Relaxed structures from a DFT study of Mo substituting for Al at the (101)[010] symmetric tilt grain boundary in θ-CuAl2

They can include metastable forms and reference structures, such as a clean host or a free molecule. Learned potentials proposed many of the starting structures, and made any amorphous part.

A periodic cell (Al63Cu32Mo), relaxed in r2SCAN:
96
Lattice="12.0028 0 0 0 12.0028 0 0 0 9.5995" pbc="T T T"
Cu 3.063 2.982 1.188
Cu 8.993 3 1.204
Cu 6.025 6.006 1.193
Cu 11.999 6.05 1.188
Cu 3.021 9.011 1.191
Cu 9.011 9.013 1.192
Cu 0.014 11.977 1.203
Cu 6.029 11.999 1.189
Al 1.983 4.969 2.258
Al 9.932 0.913 2.427
Al 3.999 0.971 2.391
Al 1.004 2.09 2.374
Al 6.968 2.051 2.409
Al 5.068 3.967 2.394
Al 11.108 3.991 2.376
Al 8.07 5.056 2.389
Al 3.922 6.909 2.386
Al 9.989 6.983 2.395
Al 6.971 8.049 2.398
Al 0.98 8.054 2.396
Al 5.063 9.963 2.393
Al 11.066 9.956 2.41
Al 8.049 11.034 2.395
Al 2.07 11.057 2.39
Cu 0.032 0.049 3.584
Cu 6.014 0.003 3.591
Cu 3.048 3.014 3.597
Cu 9.065 3.02 3.586
Cu 0.028 6.032 3.598
Cu 6.015 6.006 3.592
Cu 3.022 9 3.59
Cu 9.018 8.999 3.593
Al 2.086 0.981 4.79
Al 8.064 0.976 4.787
Al 5.096 2.063 4.79
Al 11.115 2.1 4.787
Al 1.048 4.034 4.797
Al 7.011 3.971 4.791
Al 3.971 5.059 4.789
Al 10 5.075 4.792
Al 2.071 6.959 4.791
Al 8.067 6.956 4.796
Al 5.065 8.048 4.792
Al 11.082 8.078 4.792
Al 0.985 9.998 4.789
Al 6.975 9.961 4.788
Al 3.967 11.055 4.789
Al 9.99 11.053 4.788
Cu 0.033 0.049 5.991
Cu 6.017 0.001 5.986
Cu 3.048 3.014 5.989
Cu 9.065 3.021 5.993
Cu 0.03 6.033 5.991
Cu 6.014 6.006 5.991
Cu 3.021 9.001 5.99
Cu 9.021 9.001 5.988
Al 9.933 0.918 7.148
Al 3.996 0.964 7.188
Al 1 2.091 7.208
Al 6.972 2.051 7.165
Al 5.068 3.967 7.189
Al 11.106 3.995 7.211
Al 8.069 5.056 7.194
Al 3.927 6.912 7.197
Al 9.986 6.984 7.191
Al 6.975 8.044 7.188
Al 0.983 8.056 7.192
Al 5.066 9.961 7.185
Al 11.069 9.958 7.168
Al 8.052 11.037 7.182
Al 2.068 11.057 7.188
Al 1.982 4.969 7.333
Cu 6.03 -0.001 8.387
Cu 3.066 2.979 8.396
Cu 8.995 3.001 8.373
Cu 6.024 6.006 8.392
Cu 11.998 6.056 8.398
Cu 3.024 9.012 8.391
Cu 9.015 9.016 8.389
Cu 0.014 11.98 8.372
Al 2.045 0.989 9.592
Al 8.06 0.96 9.591
Al 10.894 1.874 9.591
Al 5.1 2.043 9.595
Mo 0.681 3.67 9.598
Al 6.981 3.973 9.59
Al 3.957 5.032 9.591
Al 10.005 5.036 9.587
Al 2.046 6.945 9.592
Al 8.073 6.96 9.586
Al 5.059 8.04 9.59
Al 11.062 8.087 9.593
Al 0.986 9.969 9.587
Al 6.966 9.954 9.588
Al 9.975 11.047 9.591
Al 3.973 11.067 9.588

A periodic cell (Al111Cu56Mo), relaxed in r2SCAN with the first 28 atoms held:
168
Lattice="9.0021 -3.8423 0 6.0014 7.6847 0 0 0 26.5595" pbc="T T T"
Cu 6.043 -1.487 0
Al 4.078 0.1 0
Al 10.079 0.101 0
Al 1.006 0.968 0
Al 7.007 0.969 0
Cu 3.042 2.355 0
Cu 9.043 2.356 0
Al 7.079 3.943 0
Al 13.08 3.943 0
Al 4.006 4.811 0
Al 10.007 4.811 0
Cu 6.042 6.198 0
Al 8.067 -1.391 1.569
Al 5.066 2.451 1.569
Al 11.068 2.452 1.569
Al 8.067 6.294 1.569
Cu 8.968 -3.787 1.955
Cu 5.968 0.055 1.955
Cu 11.969 0.055 1.955
Cu 8.968 3.897 1.955
Cu 8.968 -3.787 24.604
Cu 5.968 0.055 24.604
Cu 11.969 0.055 24.604
Cu 8.968 3.897 24.604
Al 8.067 -1.391 24.991
Al 5.066 2.451 24.991
Al 11.068 2.452 24.991
Al 8.067 6.294 24.991
Al 2.097 1.592 2.363
Al 8.101 1.591 2.368
Al 5.102 5.433 2.371
Al 11.103 5.434 2.372
Al 3.966 0.091 3.504
Al 9.973 0.088 3.502
Al 6.971 3.93 3.508
Al 12.974 3.927 3.512
Cu 9.005 -2.249 3.813
Cu 6.001 1.596 3.814
Cu 12.007 1.597 3.816
Cu 9.007 5.441 3.818
Al 6.962 -0.752 4.172
Al 3.963 3.097 4.178
Al 9.967 3.095 4.175
Al 6.964 6.937 4.175
Al 2.059 1.604 5.366
Al 8.052 1.596 5.352
Al 11.057 5.438 5.37
Al 5.052 5.45 5.374
Cu 9.014 -0.751 5.695
Cu 3.009 -0.742 5.707
Cu 6.006 3.098 5.705
Cu 12.009 3.087 5.715
Al 8.052 -3.088 6.042
Al 11.067 0.739 6.039
Al 8.043 4.604 6.044
Al 5.067 0.752 6.05
Al 6.972 -0.744 7.229
Al 9.962 3.108 7.225
Al 6.962 6.947 7.244
Al 3.966 3.092 7.252
Cu 9.038 0.772 7.549
Cu 3.02 0.759 7.583
Cu 5.979 4.612 7.584
Cu 12.022 4.593 7.59
Al 3.996 -1.577 7.911
Al 10.001 -1.565 7.913
Al 6.969 2.262 7.893
Al 12.888 2.207 7.958
Al 8.069 -3.086 9.107
Al 5.082 0.741 9.139
Al 8.043 4.636 9.065
Al 10.919 0.766 9.353
Cu 8.981 2.308 9.415
Cu 6.046 -1.592 9.483
Cu 3.041 2.233 9.477
Cu 5.98 6.099 9.466
Al 8.076 -0.068 9.706
Al 2.049 -0.091 9.771
Al 5.04 3.754 9.794
Al 11.03 3.752 9.789
Al 3.928 -1.591 10.91
Al 9.924 -1.592 10.906
Al 12.869 2.212 10.95
Al 6.953 2.253 10.909
Cu 8.995 3.816 11.268
Cu 6.053 7.612 11.332
Cu 6.164 -0.085 11.371
Cu 3.071 3.727 11.368
Al 6.857 -2.604 11.738
Al 3.97 1.38 11.743
Al 6.955 5.22 11.702
Mo 9.388 0.996 11.885
Al 10.828 3.562 12.998
Cu 8.923 -2.489 13.309
Al 4.997 -0.989 13.287
Al 10.839 -0.876 13.288
Cu 5.985 1.448 13.317
Cu 11.963 1.425 13.275
Al 14.063 2.726 13.287
Al 8.019 2.884 13.276
Al 4.931 3.686 13.319
Cu 8.985 5.303 13.289
Al 1.945 -0.12 13.351
Al 7.881 -0.269 13.576
Al 9.927 1.377 14.755
Al 6.875 -2.582 14.863
Al 3.903 1.333 14.87
Al 6.951 5.184 14.875
Cu 3.031 3.716 15.249
Cu 6.01 -0.102 15.273
Cu 9.035 3.778 15.258
Cu 5.999 7.539 15.275
Al 9.924 -1.695 15.642
Al 6.896 2.235 15.641
Al 12.879 2.195 15.648
Al 3.908 -1.619 15.656
Al 8.051 -0.153 16.755
Al 2.035 -0.136 16.788
Al 5.032 3.709 16.79
Al 11.028 3.723 16.801
Cu 9.006 2.19 17.05
Cu 6.007 -1.639 17.111
Cu 2.999 2.202 17.115
Cu 5.994 6.041 17.125
Al 11.038 0.705 17.432
Al 8.036 -3.132 17.463
Al 5.04 0.711 17.471
Al 8.043 4.554 17.471
Al 9.961 -1.629 18.649
Al 6.965 2.217 18.645
Al 3.955 -1.637 18.66
Al 12.942 2.21 18.653
Cu 2.999 0.713 18.99
Cu 8.998 0.715 18.957
Cu 5.99 4.557 18.989
Cu 12 4.56 18.993
Al 6.953 -0.775 19.324
Al 3.953 3.053 19.334
Al 9.946 3.057 19.311
Al 6.955 6.902 19.332
Al 8.041 -3.116 20.522
Al 5.045 0.723 20.519
Al 11.037 0.727 20.514
Al 8.046 4.557 20.518
Cu 2.995 -0.778 20.863
Cu 9.002 -0.771 20.852
Cu 5.998 3.067 20.863
Cu 11.993 3.065 20.861
Al 2.044 1.575 21.194
Al 8.045 1.573 21.178
Al 5.044 5.418 21.195
Al 11.047 5.416 21.197
Al 6.957 -0.765 22.381
Al 3.959 3.073 22.391
Al 9.953 3.072 22.384
Al 6.952 6.916 22.386
Cu 8.996 -2.259 22.743
Cu 5.999 1.578 22.746
Cu 11.999 1.578 22.743
Cu 8.999 5.422 22.748
Al 3.96 0.075 23.057
Al 9.961 0.077 23.053
Al 6.961 3.914 23.06
Al 12.961 3.914 23.062
Al 2.097 1.585 24.195
Al 8.1 1.584 24.193
Al 5.099 5.425 24.194
Al 11.104 5.424 24.196

A periodic cell (Al111Cu56Mo), relaxed in r2SCAN with the first 28 atoms held:
168
Lattice="9.0021 -3.8423 0 6.0014 7.6847 0 0 0 26.5595" pbc="T T T"
Cu 6.043 -1.487 0
Al 4.078 0.1 0
Al 10.079 0.101 0
Al 1.006 0.968 0
Al 7.007 0.969 0
Cu 3.042 2.355 0
Cu 9.043 2.356 0
Al 7.079 3.943 0
Al 13.08 3.943 0
Al 4.006 4.811 0
Al 10.007 4.811 0
Cu 6.042 6.198 0
Al 8.067 -1.391 1.569
Al 5.066 2.451 1.569
Al 11.068 2.452 1.569
Al 8.067 6.294 1.569
Cu 8.968 -3.787 1.955
Cu 5.968 0.055 1.955
Cu 11.969 0.055 1.955
Cu 8.968 3.897 1.955
Cu 8.968 -3.787 24.604
Cu 5.968 0.055 24.604
Cu 11.969 0.055 24.604
Cu 8.968 3.897 24.604
Al 8.067 -1.391 24.991
Al 5.066 2.451 24.991
Al 11.068 2.452 24.991
Al 8.067 6.294 24.991
Al 2.098 1.589 2.369
Al 8.108 1.581 2.368
Al 5.101 5.431 2.362
Al 11.109 5.428 2.369
Al 3.972 0.083 3.495
Al 9.971 0.077 3.526
Al 6.967 3.927 3.488
Al 12.974 3.918 3.515
Cu 9.007 -2.258 3.834
Cu 6.007 1.592 3.812
Cu 12.007 1.592 3.816
Cu 9.008 5.429 3.807
Al 6.969 -0.757 4.182
Al 3.96 3.087 4.173
Al 9.968 3.084 4.176
Al 6.971 6.928 4.174
Al 2.063 1.59 5.378
Al 8.055 1.586 5.354
Al 5.055 5.438 5.362
Al 11.064 5.424 5.374
Cu 3.018 -0.76 5.686
Cu 9.019 -0.775 5.738
Cu 6.01 3.093 5.687
Cu 12.017 3.076 5.721
Al 5.057 0.741 6.02
Al 8.068 4.587 6.035
Al 8.077 -3.116 6.064
Al 11.054 0.741 6.051
Al 6.946 -0.736 7.226
Al 3.981 3.085 7.224
Al 9.975 3.094 7.238
Al 7.01 6.92 7.256
Cu 3.029 0.743 7.564
Cu 9.005 0.765 7.56
Cu 6.024 4.598 7.551
Cu 12.051 4.578 7.599
Al 3.955 -1.602 7.897
Al 6.977 2.25 7.898
Al 12.968 2.213 7.936
Al 9.998 -1.601 7.98
Al 5.058 0.765 9.075
Al 8.056 4.594 9.098
Al 8.097 -3.092 9.163
Al 11.014 0.714 9.166
Cu 5.971 -1.59 9.439
Cu 3.071 2.284 9.437
Cu 9.003 2.27 9.44
Cu 6.029 6.067 9.452
Al 5.082 3.754 9.744
Al 7.994 -0.055 9.766
Al 1.96 0.038 9.799
Al 11.047 3.76 9.771
Al 3.835 -1.574 10.876
Mo 9.796 -1.496 10.893
Al 6.915 2.247 10.899
Al 12.927 2.238 10.935
Cu 5.95 -0.049 11.286
Cu 9.084 3.742 11.327
Cu 3.132 3.796 11.338
Cu 6.002 7.532 11.369
Al 7.029 -2.415 11.651
Al 9.953 1.299 11.698
Al 3.823 1.352 11.687
Al 6.931 5.161 11.707
Al 7.986 -0.148 13.086
Al 5.075 -1.084 13.246
Al 10.944 -0.987 13.229
Al 1.892 -0.132 13.214
Cu 8.925 -2.424 13.338
Cu 5.956 1.429 13.253
Cu 11.957 1.462 13.313
Al 8.031 2.79 13.267
Al 13.998 2.802 13.322
Al 4.925 3.698 13.303
Al 10.927 3.697 13.341
Cu 8.969 5.293 13.257
Al 3.882 1.315 14.808
Al 6.936 -2.477 14.873
Al 9.904 1.331 14.858
Al 6.92 5.181 14.852
Cu 6.012 -0.075 15.224
Cu 3.01 3.727 15.219
Cu 9.004 3.751 15.234
Cu 6.036 7.597 15.255
Al 3.899 -1.621 15.607
Al 6.88 2.235 15.629
Al 9.895 -1.618 15.655
Al 12.872 2.218 15.66
Al 2.036 -0.125 16.792
Al 8.017 -0.104 16.791
Al 5.021 3.733 16.779
Al 11.015 3.746 16.775
Cu 5.991 -1.607 17.082
Cu 2.995 2.217 17.087
Cu 8.99 2.221 17.093
Cu 5.987 6.068 17.096
Al 11.031 0.721 17.448
Al 8.033 -3.11 17.463
Al 5.03 0.733 17.452
Al 8.033 4.569 17.455
Al 3.946 -1.613 18.645
Al 12.942 2.228 18.645
Al 9.953 -1.609 18.651
Al 6.953 2.231 18.653
Cu 2.99 0.731 18.979
Cu 8.994 0.737 18.984
Cu 5.994 4.576 18.978
Cu 11.991 4.583 18.971
Al 6.944 -0.759 19.321
Al 3.948 3.074 19.312
Al 9.946 3.079 19.317
Al 6.942 6.919 19.33
Al 8.031 -3.101 20.516
Al 5.035 0.733 20.514
Al 11.04 0.733 20.514
Al 8.035 4.576 20.518
Cu 2.986 -0.765 20.862
Cu 8.993 -0.763 20.86
Cu 5.988 3.078 20.859
Cu 11.99 3.08 20.852
Al 2.034 1.583 21.189
Al 8.036 1.585 21.188
Al 5.033 5.424 21.186
Al 11.036 5.428 21.185
Al 6.95 -0.763 22.384
Al 3.95 3.079 22.383
Al 9.952 3.082 22.382
Al 6.949 6.923 22.384
Cu 8.992 -2.256 22.746
Cu 5.992 1.583 22.742
Cu 11.993 1.585 22.742
Cu 8.993 5.428 22.747
Al 3.96 0.078 23.056
Al 9.961 0.078 23.056
Al 6.958 3.918 23.056
Al 12.961 3.918 23.051
Al 2.094 1.588 24.193
Al 8.093 1.587 24.191
Al 5.093 5.428 24.19
Al 11.101 5.428 24.193

A periodic cell (Al111Cu56Mo), relaxed in r2SCAN with the first 28 atoms held:
168
Lattice="9.0021 -3.8423 0 6.0014 7.6847 0 0 0 26.5595" pbc="T T T"
Cu 6.043 -1.487 0
Al 4.078 0.1 0
Al 10.079 0.101 0
Al 1.006 0.968 0
Al 7.007 0.969 0
Cu 3.042 2.355 0
Cu 9.043 2.356 0
Al 7.079 3.943 0
Al 13.08 3.943 0
Al 4.006 4.811 0
Al 10.007 4.811 0
Cu 6.042 6.198 0
Al 8.067 -1.391 1.569
Al 5.066 2.451 1.569
Al 11.068 2.452 1.569
Al 8.067 6.294 1.569
Cu 8.968 -3.787 1.955
Cu 5.968 0.055 1.955
Cu 11.969 0.055 1.955
Cu 8.968 3.897 1.955
Cu 8.968 -3.787 24.604
Cu 5.968 0.055 24.604
Cu 11.969 0.055 24.604
Cu 8.968 3.897 24.604
Al 8.067 -1.391 24.991
Al 5.066 2.451 24.991
Al 11.068 2.452 24.991
Al 8.067 6.294 24.991
Al 2.107 1.587 2.358
Al 8.096 1.596 2.365
Al 5.109 5.425 2.362
Al 11.099 5.435 2.366
Al 3.974 0.086 3.518
Al 9.973 0.084 3.478
Al 6.967 3.924 3.516
Al 12.97 3.931 3.487
Cu 9.008 -2.251 3.796
Cu 6 1.593 3.824
Cu 12.015 1.586 3.807
Cu 8.998 5.445 3.813
Al 6.962 -0.753 4.182
Al 3.966 3.082 4.185
Al 9.972 3.098 4.16
Al 6.962 6.936 4.182
Al 8.072 1.598 5.347
Al 2.051 1.604 5.375
Al 5.061 5.417 5.383
Al 11.046 5.443 5.369
Cu 9.022 -0.752 5.668
Cu 2.998 -0.731 5.71
Cu 6.021 3.065 5.733
Cu 12.034 3.083 5.675
Al 8.047 -3.075 6.013
Al 11.083 0.736 6.008
Al 8.044 4.609 6.041
Al 5.103 0.701 6.077
Al 9.985 3.118 7.183
Al 7.053 -0.753 7.332
Al 3.977 3.082 7.265
Al 6.956 6.946 7.255
Cu 9.093 0.801 7.502
Cu 12.019 4.581 7.542
Cu 3.015 0.753 7.611
Cu 6.009 4.576 7.609
Al 3.956 -1.61 7.9
Al 9.948 -1.559 7.928
Al 7.045 2.195 7.936
Al 12.933 2.233 7.922
Al 8.042 -3.044 9.112
Al 5.158 0.699 9.119
Al 8.048 4.596 9.131
Al 11.017 0.685 9.161
Cu 9.082 2.298 9.412
Cu 5.939 -1.661 9.471
Cu 3.1 2.205 9.494
Cu 5.987 6.095 9.471
Mo 8.197 -0.228 9.785
Al 2.062 -0.119 9.807
Al 5.148 3.686 9.843
Al 11.051 3.743 9.761
Al 7.053 2.072 10.889
Al 12.926 2.207 10.918
Al 3.895 -1.635 10.96
Al 9.972 -1.646 10.962
Cu 5.984 -0.116 11.345
Cu 9.051 3.759 11.348
Cu 3.11 3.739 11.356
Cu 6.077 7.577 11.355
Al 7.054 -2.385 11.642
Al 9.879 1.322 11.646
Al 3.952 1.339 11.748
Al 6.926 5.196 11.744
Al 7.967 -0.115 12.998
Cu 8.984 -2.38 13.328
Al 5.063 -1.071 13.308
Al 11.031 -1.006 13.308
Al 1.925 -0.135 13.288
Cu 5.96 1.428 13.329
Cu 11.934 1.465 13.256
Al 7.937 2.887 13.284
Al 13.928 2.925 13.284
Al 4.934 3.711 13.327
Al 10.915 3.714 13.34
Cu 8.966 5.3 13.308
Al 9.892 1.334 14.823
Al 6.954 -2.456 14.866
Al 3.929 1.354 14.874
Al 6.916 5.204 14.852
Cu 9.02 3.744 15.248
Cu 6.022 -0.083 15.27
Cu 3.033 3.78 15.253
Cu 6.029 7.597 15.257
Al 3.895 -1.626 15.658
Al 9.905 -1.612 15.674
Al 6.891 2.224 15.67
Al 12.903 2.234 15.663
Al 2.041 -0.105 16.802
Al 8.032 -0.117 16.808
Al 5.033 3.736 16.797
Al 11.033 3.732 16.791
Cu 5.996 -1.619 17.109
Cu 3.003 2.23 17.108
Cu 9.002 2.217 17.1
Cu 6.007 6.074 17.107
Al 8.038 -3.116 17.48
Al 5.034 0.731 17.483
Al 11.043 0.737 17.464
Al 8.04 4.566 17.462
Al 3.948 -1.616 18.663
Al 9.956 -1.611 18.657
Al 6.961 2.233 18.658
Al 12.957 2.232 18.668
Cu 2.993 0.734 18.997
Cu 8.998 0.733 18.989
Cu 6 4.58 18.987
Cu 11.992 4.576 18.992
Al 6.948 -0.766 19.336
Al 3.954 3.076 19.331
Al 9.948 3.079 19.328
Al 6.946 6.923 19.337
Al 8.033 -3.106 20.529
Al 5.036 0.734 20.523
Al 11.042 0.736 20.521
Al 8.04 4.577 20.523
Cu 2.987 -0.766 20.87
Cu 8.996 -0.764 20.867
Cu 5.995 3.078 20.863
Cu 11.99 3.079 20.871
Al 2.039 1.584 21.2
Al 8.038 1.583 21.192
Al 5.035 5.423 21.193
Al 11.035 5.425 21.198
Al 6.951 -0.763 22.385
Al 3.955 3.079 22.389
Al 9.952 3.08 22.389
Al 6.949 6.923 22.386
Cu 8.993 -2.257 22.75
Cu 5.995 1.583 22.746
Cu 11.995 1.582 22.749
Cu 8.991 5.428 22.753
Al 3.959 0.08 23.059
Al 9.961 0.076 23.064
Al 6.958 3.919 23.059
Al 12.96 3.917 23.066
Al 2.096 1.586 24.196
Al 8.096 1.586 24.195
Al 5.097 5.428 24.194
Al 11.096 5.431 24.193

A periodic cell (Al111Cu56Mo), relaxed in r2SCAN with the first 28 atoms held:
168
Lattice="9.0021 -3.8423 0 6.0014 7.6847 0 0 0 26.5595" pbc="T T T"
Cu 6.043 -1.487 0
Al 4.078 0.1 0
Al 10.079 0.101 0
Al 1.006 0.968 0
Al 7.007 0.969 0
Cu 3.042 2.355 0
Cu 9.043 2.356 0
Al 7.079 3.943 0
Al 13.08 3.943 0
Al 4.006 4.811 0
Al 10.007 4.811 0
Cu 6.042 6.198 0
Al 8.067 -1.391 1.569
Al 5.066 2.451 1.569
Al 11.068 2.452 1.569
Al 8.067 6.294 1.569
Cu 8.968 -3.787 1.955
Cu 5.968 0.055 1.955
Cu 11.969 0.055 1.955
Cu 8.968 3.897 1.955
Cu 8.968 -3.787 24.604
Cu 5.968 0.055 24.604
Cu 11.969 0.055 24.604
Cu 8.968 3.897 24.604
Al 8.067 -1.391 24.991
Al 5.066 2.451 24.991
Al 11.068 2.452 24.991
Al 8.067 6.294 24.991
Al 2.104 1.587 2.369
Al 8.106 1.586 2.371
Al 5.104 5.428 2.372
Al 11.108 5.426 2.37
Al 3.972 0.08 3.515
Al 9.974 0.08 3.511
Al 6.973 3.923 3.515
Al 12.975 3.921 3.517
Cu 9.009 -2.258 3.817
Cu 6.007 1.588 3.815
Cu 12.008 1.588 3.82
Cu 9.011 5.43 3.817
Al 6.964 -0.759 4.179
Al 3.964 3.082 4.18
Al 9.965 3.083 4.182
Al 6.966 6.922 4.18
Al 2.059 1.582 5.378
Al 8.057 1.584 5.371
Al 5.057 5.431 5.375
Al 11.063 5.428 5.38
Cu 3.015 -0.769 5.714
Cu 9.015 -0.765 5.705
Cu 6.01 3.081 5.711
Cu 12.009 3.079 5.718
Al 5.065 0.739 6.05
Al 8.065 4.574 6.049
Al 8.063 -3.109 6.05
Al 11.066 0.732 6.05
Al 6.973 -0.758 7.247
Al 6.974 6.923 7.244
Al 3.97 3.081 7.251
Al 9.977 3.079 7.26
Cu 3.029 0.736 7.59
Cu 9.028 0.734 7.578
Cu 6.019 4.581 7.59
Cu 12.032 4.589 7.599
Al 3.991 -1.602 7.937
Al 9.986 -1.614 7.917
Al 6.985 2.233 7.915
Al 12.974 2.229 7.928
Al 8.071 -3.111 9.132
Al 5.083 0.745 9.141
Al 11.05 0.725 9.149
Al 8.088 4.565 9.116
Cu 6.038 -1.602 9.499
Cu 3.035 2.22 9.482
Cu 9.028 2.213 9.48
Cu 6.041 6.058 9.475
Al 2.093 -0.133 9.79
Al 8.07 -0.115 9.774
Al 5.047 3.739 9.795
Al 11.071 3.741 9.787
Al 9.953 -1.637 10.925
Al 6.938 2.24 10.93
Al 12.922 2.244 10.93
Al 3.966 -1.618 10.98
Cu 9.09 3.736 11.336
Cu 3.037 3.763 11.338
Cu 6.081 7.58 11.311
Cu 6.084 -0.044 11.351
Al 7.011 5.169 11.711
Al 7.158 -2.28 11.768
Al 9.794 1.231 11.775
Al 3.933 1.376 11.757
Cu 9.082 -2.508 13.29
Al 5.216 -1.077 13.315
Al 10.822 -0.768 13.304
Al 2 -0.194 13.276
Cu 5.939 1.469 13.305
Cu 12.029 1.489 13.268
Al 8.112 2.723 13.298
Al 14.118 2.769 13.274
Al 4.92 3.701 13.266
Al 11.016 3.713 13.314
Cu 9.053 5.267 13.291
Mo 8.106 -0.088 13.811
Al 3.851 1.384 14.807
Al 7.042 -2.428 14.895
Al 9.996 1.42 14.891
Al 6.989 5.152 14.861
Cu 3.086 3.785 15.24
Cu 5.89 -0.037 15.33
Cu 9.059 3.791 15.271
Cu 6.054 7.54 15.264
Al 3.887 -1.582 15.631
Al 9.856 -1.63 15.59
Al 6.96 2.205 15.602
Al 12.921 2.254 15.636
Al 8.004 -0.099 16.704
Al 2.022 -0.1 16.79
Al 5.059 3.707 16.772
Al 11.054 3.755 16.781
Cu 5.983 -1.608 17.13
Cu 2.947 2.254 17.073
Cu 9.016 2.257 17.127
Cu 6.018 6.035 17.109
Al 11.055 0.764 17.445
Al 8.013 -3.146 17.451
Al 4.993 0.757 17.483
Al 8.062 4.581 17.48
Al 9.931 -1.61 18.626
Al 6.959 2.237 18.649
Al 12.958 2.234 18.649
Al 3.95 -1.6 18.681
Cu 8.986 0.726 18.948
Cu 2.971 0.754 18.974
Cu 5.991 4.565 18.982
Cu 11.991 4.582 19
Al 6.937 -0.753 19.318
Al 3.947 3.077 19.309
Al 9.947 3.089 19.336
Al 6.949 6.917 19.32
Al 8.031 -3.1 20.513
Al 5.029 0.744 20.504
Al 11.035 0.733 20.514
Al 8.036 4.585 20.527
Cu 8.988 -0.761 20.838
Cu 2.981 -0.748 20.863
Cu 5.994 3.084 20.866
Cu 11.992 3.072 20.859
Al 2.033 1.597 21.187
Al 8.04 1.584 21.181
Al 5.038 5.426 21.195
Al 11.031 5.429 21.202
Al 6.95 -0.759 22.379
Al 3.953 3.084 22.387
Al 9.954 3.081 22.387
Al 6.95 6.927 22.384
Cu 8.988 -2.252 22.737
Cu 5.993 1.584 22.739
Cu 11.997 1.585 22.747
Cu 8.993 5.433 22.749
Al 9.956 0.081 23.049
Al 3.955 0.085 23.058
Al 6.959 3.922 23.066
Al 12.961 3.918 23.057
Al 2.089 1.59 24.192
Al 8.096 1.588 24.191
Al 5.097 5.429 24.194
Al 11.098 5.429 24.192
